Relaxed point defects in CuLi3O2 (Ibam)

Each is one defect in a periodic cell, named by the atoms that it adds and removes. Nearby atoms may have rearranged, and its site needn't be the most stable one. Unless it was free, the lattice is the bulk crystal's, which may come from another functional.

Li in place of one O atom (Cu16Li49O31, charge -2, atomic moments summing to 0.7 μB), relaxed in r2SCAN:
96
Lattice="0 0 10.0164 0 9.3303 5.0082 -9.3701 0 5.0082" pbc="T T T"
Li -2.208 0.01 1.238
Li -0.365 2.331 1.497
O -1.487 1.339 2.619
Li -2.367 0.052 3.762
Li -0.058 2.282 3.771
Li -2.498 2.447 3.791
Cu -4.745 0.024 5.012
Cu -0.03 0.054 4.998
O -3.466 1.359 5.022
O -6.457 2.187 5.038
O -0.999 3.429 4.989
Cu -2.287 4.736 5.003
Li -0.07 2.286 6.216
Li -2.501 2.449 6.245
Li -2.293 7.001 6.238
Li -2.355 0.06 6.254
Li -4.97 2.255 6.257
Li -4.49 4.892 6.369
Li -7.29 1.908 6.629
Cu -6.915 4.581 7.348
Cu -9.226 0.126 7.364
O -1.458 1.351 7.399
O -8.383 3.389 7.396
O -3.683 3.432 7.548
Cu -2.301 4.685 7.523
O -0.998 6.002 7.485
O -3.318 8.038 7.524
Cu -4.633 9.326 7.487
O -5.628 5.953 7.609
O -5.972 1.227 7.744
Li -0.297 2.362 8.51
Li -2.464 2.389 8.718
Li -9.325 4.734 8.737
Li -7.002 6.823 8.71
Li -6.96 9.104 8.693
Li -2.203 0.016 8.777
Li -4.704 2.283 8.786
Li -7.012 2.382 8.85
Li -4.662 4.686 8.785
Li -2.297 6.968 8.758
Li -4.638 7.083 8.78
Cu -4.661 0.008 10.018
O -8.09 1.34 10.009
O -3.361 1.342 10.017
O -5.701 3.383 10.019
O -0.878 3.422 10.005
Cu -7.024 4.66 10.004
Cu -2.251 4.669 10.013
O -3.597 5.947 10.007
O -8.336 5.955 10.003
O -5.992 7.963 10.006
O -1.375 8.131 10.011
Li -7.06 2.392 11.217
Li -4.659 4.686 11.237
Li -4.632 7.086 11.238
Li -9.334 7.189 11.232
Li -4.747 2.283 11.27
Li -9.317 4.729 11.277
Li -6.992 6.799 11.316
Li -2.296 6.971 11.264
Li -6.968 9.049 11.321
Li -2.524 2.372 11.35
O -5.998 1.225 12.33
O -5.604 5.959 12.407
O -8.37 3.403 12.536
O -3.695 3.431 12.491
Cu -2.312 4.685 12.503
O -1.007 6.003 12.541
O -3.307 8.044 12.498
O -7.982 7.911 12.579
Cu -4.625 9.322 12.551
Cu -9.229 0.137 12.663
Cu -6.902 4.588 12.667
Li -7.297 1.992 13.457
Li -4.494 4.895 13.648
Li -4.974 2.255 13.811
Li -9.305 4.86 13.757
Li -2.295 7.003 13.787
Li -4.708 7.109 13.779
Li -9.339 7.166 13.763
Li -7.031 9.212 13.79
Li -7.042 6.712 13.894
Cu -9.125 0.376 15.026
Cu -6.229 4.201 15.006
O -8.514 6.021 15.032
O -3.537 6.09 15.021
O -5.989 8.027 15.027
O -1.278 8.086 15.02
Li -8.237 3.141 15.178
Li -7.043 6.723 16.161
Li -9.352 4.888 16.282
Li -4.707 7.111 16.261
Li -9.34 7.183 16.282
Li -7.035 9.225 16.257
O -7.991 7.936 17.465
Li -9.339 7.196 18.812

Cu in place of one O atom (Cu17Li48O31, charge -1), loosely relaxed in r2SCAN:
96
Lattice="0 0 10.0164 0 9.3303 5.0082 -9.3701 0 5.0082" pbc="T T T"
Li -0.148 2.537 1.477
Cu -4.656 0.001 2.497
O -1.327 1.332 2.53
Li -2.289 0.003 3.752
Li -4.436 2.23 3.806
Li -2.271 2.415 3.759
Li -0.064 4.704 3.795
O -3.251 1.22 5.01
O -5.299 3.346 5.013
O -1.074 3.38 5.005
Cu -2.406 4.671 5.008
Li -4.444 2.226 6.221
Li -4.705 4.664 6.22
Li -0.068 4.707 6.215
Li -2.315 9.306 6.249
Li -2.289 0.004 6.266
Li -2.273 2.417 6.256
Li -2.383 6.922 6.252
Li -0.04 7.096 6.264
Li -6.547 2.629 6.401
Cu -9.297 0.084 7.423
Cu -4.655 0 7.522
O -1.322 1.33 7.484
Cu -7.083 4.698 7.506
Cu -2.358 4.681 7.52
O -5.721 5.944 7.477
O -1.048 5.998 7.516
O -3.355 8.033 7.526
O -5.974 1.284 7.564
O -3.648 3.356 7.561
O -8.407 3.455 7.766
Li -0.147 2.552 8.526
Li -6.974 9.232 8.7
Li -9.365 2.264 8.838
Li -4.699 2.264 8.78
Li -7.054 2.389 8.789
Li -2.392 2.373 8.784
Li -4.74 4.661 8.751
Li -0.073 4.832 8.792
Li -7.066 6.916 8.769
Li -2.358 6.946 8.771
Li -4.714 7.06 8.752
Li -0.001 7.144 8.761
O -8.039 1.262 10.012
O -3.375 1.268 10.015
O -5.726 3.368 10.015
O -1.18 3.397 10.014
Cu -7.068 4.668 10.017
Cu -2.459 4.697 10.016
O -8.391 5.985 10.016
O -3.744 5.999 10.018
O -5.995 8.02 10.018
O -1.339 8.048 10.019
Cu -9.352 9.254 10.021
Cu -4.654 9.312 10.017
Cu -0.001 9.319 10.017
Li -9.366 2.264 11.185
Li -7.057 2.388 11.238
Li -2.395 2.376 11.248
Li -0.073 4.819 11.242
Li -4.702 2.263 11.255
Li -4.741 4.661 11.283
Li -7.067 6.918 11.267
Li -2.357 6.945 11.264
Li -4.714 7.059 11.285
Li -0.001 7.139 11.274
Li -6.976 9.237 11.336
O -8.409 3.46 12.247
O -5.976 1.282 12.462
O -3.652 3.354 12.473
Cu -7.083 4.697 12.524
Cu -2.362 4.68 12.513
O -1.049 5.994 12.518
O -3.356 8.031 12.51
Cu -9.292 0.086 12.611
O -5.723 5.945 12.559
O -8.02 8.031 12.567
Li -6.532 2.63 13.625
Li -4.708 4.666 13.82
Li -7.057 6.858 13.834
Li -2.384 6.921 13.783
Li -4.716 7.061 13.779
Li -0.04 7.095 13.772
Li -7.021 9.289 13.791
Li -2.315 9.304 13.784
Cu -8.08 1.744 15.013
Cu -7.525 4.16 15.016
O -8.391 6.021 15.024
O -3.694 5.995 15.027
O -6.016 8.017 15.027
O -1.42 7.994 15.025
Cu -4.688 9.303 15.025
Li -7.058 6.859 16.22
Li -4.715 7.06 16.274
Li -7.02 9.291 16.261
O -8.016 8.03 17.492

Cu in place of one O atom (Cu17Li48O31, charge -3, atomic moments summing to 1.2 μB), loosely relaxed in r2SCAN:
96
Lattice="0 0 10.0164 0 9.3303 5.0082 -9.3701 0 5.0082" pbc="T T T"
Li -2.308 0.02 1.285
Li -0.023 2.467 1.344
O -1.413 1.341 2.586
Li -0.155 2.325 3.75
Li -2.347 0.033 3.807
Li -2.516 2.412 3.775
Li -0.094 4.762 3.789
Cu -4.852 0.1 5.022
O -1.119 3.404 5.005
Cu -2.421 4.712 5.04
O -3.287 1.222 5.069
Cu -0.041 9.309 5.067
O -5.2 3.549 5.234
Li -4.31 2.321 6.247
Li -0.053 4.711 6.209
Li -2.308 0.022 6.287
Li -6.357 2.402 6.305
Li -2.228 2.431 6.252
Li -2.381 6.955 6.29
Li -0.022 7.132 6.283
Li -4.596 4.785 6.363
Cu -9.271 0.13 7.413
Cu -7.056 4.649 7.433
Cu -4.626 0.018 7.537
O -1.371 1.338 7.47
O -5.689 5.931 7.499
O -0.997 6.016 7.549
O -3.582 3.401 7.643
Cu -2.282 4.7 7.569
O -3.367 8.048 7.584
O -5.91 1.296 7.731
O -8.513 3.546 7.706
Li -7.202 2.369 8.573
Li -0.155 2.493 8.613
Li -7.057 6.802 8.748
Li -2.286 0.001 8.789
Li -4.694 2.312 8.812
Li -2.379 2.386 8.805
Li -4.704 4.696 8.794
Li -2.341 6.968 8.809
Li -4.706 7.087 8.798
Li -6.978 9.019 8.75
O -8.097 1.281 9.884
Cu -4.683 0.004 10.03
O -3.354 1.306 10.045
O -1.15 3.426 10.03
O -5.673 3.46 9.98
Cu -7.075 4.68 9.985
O -8.424 5.972 10.021
O -3.702 6.019 10.046
O -6.002 7.857 10.04
Cu -0.028 9.328 10.007
Cu -2.42 4.72 10.056
O -1.351 8.054 10.054
Li -6.965 2.38 10.897
Li -9.367 2.236 11.136
Li -4.643 2.333 11.23
Li -2.347 2.408 11.294
Li -4.723 4.705 11.32
Li -7.064 6.843 11.301
Li -2.342 6.957 11.295
Li -4.706 7.088 11.286
Li -6.988 9.125 11.356
O -5.949 1.299 12.132
O -8.354 3.42 12.078
Cu -4.665 0.036 12.519
O -3.715 3.403 12.519
Cu -7.019 4.633 12.523
Cu -2.382 4.699 12.545
O -1.067 6.017 12.544
O -3.346 8.034 12.519
O -5.694 5.941 12.597
O -8 7.982 12.604
Cu -9.184 0.175 12.719
Li -7.267 2.222 12.993
Li -4.97 2.335 13.848
Li -2.382 6.944 13.808
Li -9.342 7.143 13.797
Li -4.709 7.103 13.8
Li -0.029 7.15 13.787
Li -7.014 9.279 13.794
Li -4.699 4.722 13.898
Li -9.309 4.816 13.888
Li -7.054 6.816 13.859
Cu -7.863 1.517 14.949
Cu -7.235 3.875 14.874
O -6.011 8.02 15.038
O -1.44 7.994 15.05
O -8.379 6.024 15.057
O -3.67 6.077 15.07
Li -7.056 6.824 16.215
Li -9.329 4.765 16.262
Li -9.355 7.134 16.312
Li -4.723 7.121 16.3
Li -7.05 9.249 16.254
O -7.998 7.941 17.484

Cu in place of one O atom (Cu17Li48O31, charge -2, atomic moments summing to 0.6 μB), loosely relaxed in r2SCAN:
96
Lattice="0 0 10.0164 0 9.3303 5.0082 -9.3701 0 5.0082" pbc="T T T"
Li -0.113 2.482 1.451
Cu -4.637 0.017 2.495
O -1.395 1.351 2.578
Li -2.297 0.032 3.78
Li -0.109 2.308 3.782
Li -2.464 2.417 3.769
Li -0.081 4.75 3.796
Cu -4.697 0.005 5.018
O -3.317 1.235 5.043
O -1.112 3.392 5.004
Cu -2.416 4.694 5.031
Cu -0.003 9.224 5.056
O -5.273 3.484 5.199
Li -0.006 2.235 6.13
Li -0.056 4.71 6.204
Li -2.277 0.021 6.288
Li -4.41 2.278 6.275
Li -2.278 2.438 6.255
Li -4.631 4.737 6.335
Li -2.373 6.933 6.281
Li -0.012 7.109 6.301
Li -2.292 9.328 6.282
Li -6.508 2.536 6.359
Cu -9.261 0.136 7.403
Cu -4.62 0.002 7.539
O -1.383 1.34 7.459
Cu -7.058 4.689 7.482
O -5.688 5.945 7.507
O -1 5.998 7.55
O -5.916 1.291 7.6
O -3.609 3.39 7.623
Cu -2.304 4.688 7.56
O -3.345 8.036 7.565
O -8.466 3.529 7.733
Li -0.196 2.545 8.51
Li -7.146 2.368 8.635
Li -6.982 9.146 8.698
Li -4.702 2.284 8.794
Li -2.399 2.372 8.801
Li -4.71 4.672 8.787
Li -7.049 6.877 8.753
Li -2.328 6.958 8.799
Li -4.691 7.07 8.774
O -8.053 1.263 9.915
O -3.366 1.288 10.041
O -5.697 3.406 9.982
O -1.157 3.392 10.027
Cu -7.06 4.685 9.991
Cu -2.424 4.7 10.048
O -8.391 5.994 10.021
O -3.714 6.008 10.042
O -5.995 8.003 10.03
O -1.331 8.05 10.047
Cu -0.001 9.321 10.012
Li -6.988 2.379 10.969
Li -4.668 2.298 11.246
Li -2.383 2.394 11.286
Li -4.726 4.682 11.315
Li -7.052 6.908 11.289
Li -2.328 6.947 11.291
Li -4.692 7.07 11.302
Li -6.998 9.22 11.375
O -8.36 3.432 12.096
O -5.954 1.287 12.312
O -3.708 3.39 12.513
Cu -7.039 4.673 12.494
Cu -2.375 4.686 12.537
O -1.049 5.994 12.531
O -3.337 8.022 12.52
O -5.696 5.949 12.577
O -7.994 7.992 12.613
Cu -9.197 0.187 12.723
Li -7.232 2.328 13.077
Li -4.843 2.323 13.811
Li -2.373 6.923 13.801
Li -9.328 7.14 13.793
Li -4.697 7.079 13.795
Li -0.016 7.13 13.759
Li -7.007 9.262 13.793
Li -2.279 9.313 13.788
Li -4.721 4.695 13.889
Li -9.359 4.829 13.875
Li -7.035 6.82 13.852
Cu -7.318 3.983 14.883
Cu -8.06 1.641 14.977
O -8.345 5.978 15.048
O -5.997 8.016 15.037
O -1.441 7.983 15.042
Cu -4.673 9.313 15.034
O -3.68 6.039 15.061
Li -7.038 6.83 16.216
Li -9.333 4.763 16.273
Li -9.339 7.126 16.302
Li -4.707 7.094 16.296
Li -7.036 9.253 16.262
O -7.994 7.967 17.468

One interstitial Li atom (Cu32Li97O64, charge +1), loosely relaxed in r2SCAN:
193
Lattice="9.3701 -9.3303 0 -9.3701 -9.3303 0 0 -9.3303 -10.0164" pbc="T T T"
O -6.071 -19.957 -10.015
O -8.046 -17.377 -10.012
Li 1.473 -10.747 -9.743
Li 0.001 -25.689 -8.751
Li 0.005 -23.308 -8.77
Li -2.304 -21.058 -8.767
Li 2.339 -21.051 -8.771
Li 0.011 -20.918 -8.77
Li 4.661 -20.918 -8.772
Li -2.333 -18.662 -8.773
Li 2.338 -18.656 -8.772
Li 6.986 -18.659 -8.752
Li -4.681 -16.383 -8.771
Li 0 -16.411 -8.772
Li 4.68 -16.393 -8.766
Li -2.342 -16.263 -8.767
Li 2.338 -16.262 -8.776
Li 7.027 -16.261 -8.771
Li -7.026 -16.187 -8.762
Li -4.69 -13.987 -8.768
Li 4.708 -14.01 -8.761
Li -2.411 -11.729 -8.768
Li -4.594 -20.932 -8.736
Li -6.922 -18.49 -8.69
Li -0.003 -14.037 -8.737
Li -0.141 -11.677 -8.727
Li 2.539 -11.882 -8.583
O 1.368 -10.636 -7.687
Cu 0.027 -9.347 -7.555
O 1.02 -24.607 -7.514
Cu -2.331 -23.327 -7.518
Cu 2.34 -23.31 -7.514
O -1.009 -22.027 -7.519
O -3.35 -19.952 -7.518
O 1.329 -19.949 -7.519
Cu 0 -18.658 -7.519
Cu 4.676 -18.656 -7.516
Cu -4.663 -18.645 -7.506
O -1.327 -17.367 -7.52
O 3.355 -17.361 -7.522
O 8.061 -17.381 -7.523
O -5.991 -17.338 -7.504
O -3.677 -15.292 -7.52
O 1.016 -15.289 -7.522
O 5.717 -15.297 -7.521
Cu -2.357 -14.003 -7.51
Cu 2.373 -14.033 -7.49
O -5.7 -12.694 -7.518
O -1.035 -12.717 -7.497
O 3.727 -12.746 -7.468
O -3.37 -10.619 -7.513
Li 0.003 -23.32 -6.267
Li -2.332 -21.063 -6.262
Li 2.344 -21.052 -6.275
Li 0.005 -20.921 -6.273
Li -2.331 -18.657 -6.262
Li 2.342 -18.659 -6.276
Li -4.681 -16.381 -6.254
Li 0 -16.398 -6.264
Li 4.69 -16.393 -6.269
Li -2.34 -16.262 -6.265
Li 2.347 -16.273 -6.259
Li 7.035 -16.262 -6.264
Li -7.02 -16.236 -6.257
Li -4.686 -13.987 -6.265
Li 0.001 -14.004 -6.251
Li -2.362 -11.729 -6.258
Li -4.689 -11.592 -6.268
Li -0.028 -11.609 -6.251
Li -2.34 -9.333 -6.266
Li 0.01 -7.06 -6.264
Li 4.719 -14.003 -6.246
Li 2.338 -11.729 -6.226
Li 4.701 -11.599 -6.238
Li 2.368 -9.3 -6.237
O 1.019 -22.023 -5.016
O -1.324 -19.95 -5.012
O 3.357 -19.948 -5.016
Cu -4.684 -18.655 -5.008
Cu 0.003 -18.658 -5.013
Cu 4.688 -18.657 -5.017
O -3.355 -17.366 -5.009
O 1.331 -17.367 -5.01
O -5.698 -15.28 -5.003
O -1.01 -15.287 -5.012
O 3.672 -15.286 -5.013
Cu -7.025 -13.987 -5.015
Cu -2.34 -13.995 -5.011
Cu 2.346 -13.989 -5.007
Cu 7.037 -13.995 -5.01
O -3.664 -12.696 -5.017
O 1.023 -12.686 -5.028
O 5.714 -12.699 -5
O -1.32 -10.622 -5.023
O 3.352 -10.614 -5.023
Cu 0.01 -9.332 -5.031
O -3.352 -8.038 -5.015
O 1.336 -8.037 -5.021
O -1.008 -5.959 -5.014
Li -0.008 -20.931 -3.783
Li -2.344 -18.66 -3.764
Li 2.355 -18.65 -3.791
Li -4.683 -16.387 -3.751
Li 0.006 -16.387 -3.766
Li 4.69 -16.389 -3.763
Li -2.341 -16.255 -3.759
Li 2.347 -16.251 -3.764
Li -4.671 -13.992 -3.764
Li 0 -13.99 -3.757
Li 4.688 -13.99 -3.755
Li -7.027 -11.726 -3.799
Li -2.335 -11.729 -3.761
Li 2.345 -11.72 -3.751
Li 7.024 -11.725 -3.762
Li -4.676 -11.593 -3.773
Li 0.006 -11.589 -3.757
Li 4.69 -11.595 -3.753
Li -2.336 -9.326 -3.764
Li 0.001 -7.065 -3.763
Li -2.34 -6.929 -3.762
Li 2.346 -6.93 -3.76
Li 0.004 -4.664 -3.77
Li 2.341 -9.325 -3.75
Cu 0.009 -18.659 -2.512
O -1.323 -17.367 -2.5
O 3.364 -17.358 -2.511
O -3.663 -15.285 -2.499
O 1.02 -15.281 -2.511
O 5.7 -15.287 -2.504
Cu -7.015 -14.008 -2.52
Cu -2.336 -13.992 -2.506
Cu 2.343 -13.985 -2.51
Cu 7.026 -13.995 -2.51
O -5.683 -12.71 -2.525
O -1.009 -12.696 -2.511
O 3.67 -12.693 -2.509
O -8.029 -10.618 -2.47
O -3.353 -10.623 -2.504
O 1.329 -10.617 -2.511
O 6.004 -10.618 -2.509
Cu -4.676 -9.323 -2.514
Cu 0.001 -9.326 -2.513
Cu 4.677 -9.325 -2.509
O -1.325 -8.035 -2.51
O 3.355 -8.028 -2.505
O 1.014 -5.955 -2.502
O -1.02 -3.374 -2.518
Li -6.937 -11.789 -1.399
Li -0.002 -16.35 -1.276
Li -2.349 -16.256 -1.252
Li 2.347 -16.222 -1.259
Li -4.675 -13.995 -1.257
Li 0.005 -13.976 -1.256
Li 4.684 -13.989 -1.255
Li -2.319 -11.727 -1.258
Li 2.34 -11.72 -1.257
Li 6.997 -11.731 -1.26
Li -4.64 -11.602 -1.269
Li 0.008 -11.586 -1.259
Li 4.672 -11.588 -1.254
Li -2.336 -9.332 -1.258
Li 2.338 -9.324 -1.255
Li 6.979 -9.328 -1.275
Li -6.991 -9.246 -1.337
Li -4.683 -7.055 -1.256
Li -0.001 -7.071 -1.255
Li 4.679 -7.057 -1.254
Li -2.343 -6.932 -1.259
Li 2.337 -6.927 -1.252
Li -0.008 -4.677 -1.276
Li -0.051 -2.28 -1.328
Cu -0.119 -18.551 -0.034
O -1.01 -15.284 -0.002
Cu -2.336 -13.99 -0.004
Cu 2.348 -13.98 -0.007
O -3.661 -12.694 -0.002
O 1.018 -12.692 -0.007
O 5.694 -12.698 -0.005
O -1.321 -10.619 -0.007
O 3.352 -10.617 -0.006
O 8.027 -10.614 0.001
Cu -4.707 -9.346 -0.004
Cu 0.002 -9.328 -0.008
Cu 4.676 -9.322 -0.004
O -3.37 -8.052 -0.005
O 1.325 -8.033 -0.006
O 6.003 -8.034 -0.003
O -5.705 -5.951 -0.004
O -1.005 -5.943 -0.001
O 3.647 -5.931 0
Cu -2.342 -4.66 -0.003
Cu 2.333 -4.616 -0.001
O 1.048 -3.252 -0.002

One Li vacancy (Cu32Li95O64, charge -1), relaxed in r2SCAN:
191
Lattice="9.3701 -9.3303 0 -9.3701 -9.3303 0 0 -9.3303 -10.0164" pbc="T T T"
Cu 2.347 -23.339 -10.014
O -3.688 -22.018 -10.005
O -1.326 -19.962 -10.012
O 8.044 -19.952 -10.001
Cu 0.008 -18.673 -10.012
Cu 4.716 -18.653 -10.012
Cu -9.365 -18.65 -10.002
O 3.694 -15.294 -10.015
Cu 2.352 -14.003 -10.014
Li 0 -23.589 -8.763
Li -2.345 -21.062 -8.751
Li 2.346 -21.062 -8.777
Li 0.001 -21.018 -8.765
Li -4.69 -20.926 -8.762
Li 4.691 -20.926 -8.767
Li -7.021 -18.677 -8.808
Li -2.353 -18.665 -8.764
Li 2.354 -18.665 -8.764
Li -4.827 -16.385 -8.761
Li 0 -16.401 -8.764
Li 4.829 -16.384 -8.766
Li -2.391 -16.271 -8.764
Li 2.392 -16.271 -8.765
Li 7.429 -16.342 -8.838
Li -4.687 -13.997 -8.781
Li 0.001 -14.001 -8.764
Li -2.341 -11.731 -8.761
Li 2.342 -11.731 -8.767
Li 0 -11.589 -8.764
Li 7.021 -18.676 -8.72
Li -7.424 -16.341 -8.693
Li 4.687 -13.997 -8.747
O -1.038 -22.032 -7.49
O 1.326 -19.963 -7.516
O -3.374 -19.941 -7.506
Cu -4.715 -18.653 -7.517
Cu -0.007 -18.674 -7.517
Cu 4.686 -18.669 -7.505
O -6.065 -17.372 -7.509
O -1.334 -17.373 -7.514
O 3.362 -17.377 -7.5
O -3.692 -15.295 -7.513
O 1.018 -15.295 -7.511
O 5.675 -15.26 -7.461
Cu -7.003 -13.974 -7.507
Cu -2.352 -14.004 -7.515
Cu 2.34 -13.998 -7.509
Cu 7.023 -14.009 -7.515
O -5.681 -12.688 -7.524
O -1.017 -12.714 -7.513
O 3.662 -12.696 -7.504
O -3.372 -10.651 -7.505
O 1.327 -10.622 -7.527
Cu -0.005 -9.32 -7.527
O 7.957 -17.471 -7.404
O -8.337 -15.229 -7.397
Li -0.056 -7.06 -6.371
Li 0.001 -23.32 -6.253
Li -2.349 -21.064 -6.259
Li 2.341 -21.069 -6.265
Li -0.009 -20.934 -6.259
Li -2.352 -18.663 -6.26
Li 2.337 -18.672 -6.259
Li -4.708 -16.395 -6.262
Li 0.001 -16.402 -6.256
Li 4.672 -16.391 -6.258
Li -2.349 -16.265 -6.264
Li 2.341 -16.265 -6.257
Li 6.989 -16.288 -6.266
Li -4.691 -13.995 -6.264
Li -0.003 -13.994 -6.259
Li 4.681 -13.99 -6.251
Li -2.345 -11.738 -6.258
Li 2.337 -11.718 -6.267
Li -4.684 -11.6 -6.265
Li -0.005 -11.582 -6.269
Li 4.68 -11.59 -6.259
Li 2.32 -9.318 -6.273
Li -7.053 -16.247 -6.24
Li -2.364 -9.354 -6.233
O 1.012 -22.027 -4.998
O -1.334 -19.952 -5.009
O 3.353 -19.966 -5.011
Cu -0.004 -18.662 -5.005
O -3.364 -17.367 -5.014
O 1.328 -17.374 -5.008
O -5.7 -15.287 -4.996
O -1.012 -15.293 -5.007
O 3.661 -15.285 -5
Cu -7.029 -13.991 -5.003
Cu -2.342 -14.001 -5.008
Cu 2.337 -13.991 -5.006
Cu 7.017 -13.996 -5.009
O -3.671 -12.708 -5.008
O 1.012 -12.696 -5.016
O 5.695 -12.696 -5.006
O -1.332 -10.631 -5.001
O 3.357 -10.627 -5.007
Cu -4.698 -9.338 -5.004
Cu -0.007 -9.33 -5.017
Cu 4.678 -9.329 -5.01
O -3.382 -8.04 -4.976
O 1.332 -8.048 -4.992
O -1.03 -5.964 -5.003
Li 0.004 -20.92 -3.75
Li 2.343 -18.667 -3.76
Li -4.685 -16.393 -3.755
Li 4.685 -16.391 -3.755
Li -2.341 -16.267 -3.759
Li 2.342 -16.264 -3.754
Li -4.685 -14 -3.756
Li 0.006 -13.996 -3.753
Li 4.685 -13.991 -3.756
Li -7.032 -11.736 -3.759
Li -2.338 -11.735 -3.754
Li 2.343 -11.733 -3.756
Li 7.028 -11.732 -3.756
Li -4.684 -11.602 -3.756
Li -0.003 -11.59 -3.762
Li 4.685 -11.595 -3.756
Li -2.342 -9.337 -3.752
Li 2.339 -9.333 -3.764
Li 0.003 -7.069 -3.785
Li -2.342 -6.933 -3.759
Li 2.342 -6.937 -3.754
Li -0.005 -4.665 -3.759
Li -2.338 -18.663 -3.749
Li -0.002 -16.399 -3.727
Cu 0.007 -18.66 -2.495
O -1.331 -17.379 -2.521
O 3.383 -17.371 -2.536
O -3.669 -15.287 -2.515
O 1.03 -15.294 -2.509
O 5.709 -15.285 -2.51
Cu -2.341 -13.991 -2.509
Cu 2.353 -13.996 -2.503
O -5.698 -12.708 -2.505
O -1.011 -12.696 -2.515
O 3.676 -12.696 -2.507
O -8.037 -10.632 -2.511
O -3.352 -10.636 -2.5
O 1.335 -10.622 -2.503
O 6.014 -10.627 -2.505
Cu -4.671 -9.338 -2.508
Cu 0.004 -9.331 -2.507
Cu 4.693 -9.329 -2.503
O -1.327 -8.043 -2.505
O 3.364 -8.037 -2.5
O 1.013 -5.962 -2.504
Cu -2.337 -4.661 -2.506
Cu 2.343 -4.67 -2.505
O -1.012 -3.366 -2.496
Li -2.316 -16.247 -1.273
Li 0 -13.989 -1.259
Li 4.689 -13.99 -1.261
Li -7.024 -11.738 -1.254
Li 2.349 -11.734 -1.253
Li 0.011 -11.604 -1.254
Li 4.691 -11.59 -1.254
Li -7.006 -9.353 -1.279
Li -2.336 -9.341 -1.253
Li 2.353 -9.332 -1.252
Li -4.672 -7.061 -1.254
Li 0 -7.071 -1.256
Li -2.34 -6.935 -1.256
Li 0.003 -4.664 -1.254
Li 2.381 -16.288 -1.246
Li -4.678 -13.994 -1.249
Li -2.34 -11.739 -1.247
Li 7.034 -11.718 -1.245
Li -4.685 -11.6 -1.248
Li 7.052 -9.318 -1.24
Li 4.709 -7.065 -1.25
Li 2.35 -6.935 -1.249
Li 0.005 -2.252 -1.244
Li 0.058 -16.39 -1.141
O -1.033 -15.229 -0.116
O -7.957 -8.141 -0.109
Cu -2.367 -13.974 -0.005
O 1.039 -12.702 -0.023
O 5.708 -12.696 -0.009
O -5.997 -10.651 -0.007
O 3.375 -10.611 -0.005
Cu -4.685 -9.338 -0.007
O -3.362 -8.046 -0.013
O 1.335 -8.043 0.001
O 6.066 -8.042 -0.005
O -1.018 -5.964 0
O -5.676 -5.931 -0.049
Cu -2.34 -4.667 -0.003
O 1.018 -3.383 -0.001
